Relaxed crystal structures

Rb4ICl3 (Im-3m), relaxed in r2SCAN+rVV10:
{"group": "Im-3m", "cell": {"a": 8.087}, "sites": [["Rb", "8c", 0.25, 0.25, 0.25], ["Cl", "6b", 0, 0.5, 0.5], ["I", "2a", 0, 0, 0]]}

Rb3BrCl2 (P4/mmm), relaxed in r2SCAN+rVV10:
{"group": "P4/mmm", "cell": {"a": 3.95, "c": 11.863}, "sites": [["Br", "1a", 0, 0, 0], ["Cl", "2g", 0, 0, 0.3374], ["Rb", "2h", 0.5, 0.5, 0.1754], ["Rb", "1d", 0.5, 0.5, 0.5]]}

Rb2AgCl3 (Pnma), relaxed in r2SCAN+rVV10:
{"group": "Pnma", "cell": {"a": 9.074, "b": 4.445, "c": 17.634}, "sites": [["Rb", "4c", 0.4272, 0.25, 0.7124], ["Rb", "4c", 0.2566, 0.25, 0.4583], ["Ag", "4c", 0.3767, 0.25, 0.1325], ["Cl", "4c", 0.3081, 0.25, 0.2751], ["Cl", "4c", 0.1169, 0.25, 0.0732], ["Cl", "4c", -0.0059, 0.25, 0.5975]]}

RbAgCl2 (R-3m), relaxed in r2SCAN+rVV10:
{"group": "R-3m", "cell": {"a": 4.825, "c": 23.807}, "sites": [["Ag", "3a", 0, 0, 0], ["Rb", "3b", 0, 0, 0.5], ["Cl", "6c", 0, 0, 0.0977]]}

RbCuCl2 (R-3m), relaxed in r2SCAN+rVV10:
{"group": "R-3m", "cell": {"a": 5.003, "c": 21.475}, "sites": [["Cu", "3a", 0, 0, 0], ["Rb", "3b", 0, 0, 0.5], ["Cl", "6c", 0, 0, 0.0972]]}

Rb4CuCl5 (C2/m), relaxed in r2SCAN+rVV10:
{"group": "C2/m", "cell": {"a": 14.879, "b": 4.684, "c": 11.056, "beta": 117.11}, "sites": [["Cu", "2a", 0, 0, 0], ["Cl", "4i", 0.0967, 0, 0.9085], ["Cl", "4i", 0.707, 0, 0.3008], ["Cl", "2d", 0, 0.5, 0.5], ["Rb", "4i", 0.3037, 0, 0.2027], ["Rb", "4i", 0.1035, 0, 0.3961]]}

RbCuCl2 (I4/mcm), relaxed in r2SCAN+rVV10:
{"group": "I4/mcm", "cell": {"a": 7.449, "c": 7.938}, "sites": [["Rb", "4a", 0, 0, 0.25], ["Cu", "4d", 0, 0.5, 0], ["Cl", "8h", 0.2001, 0.7001, 0]]}
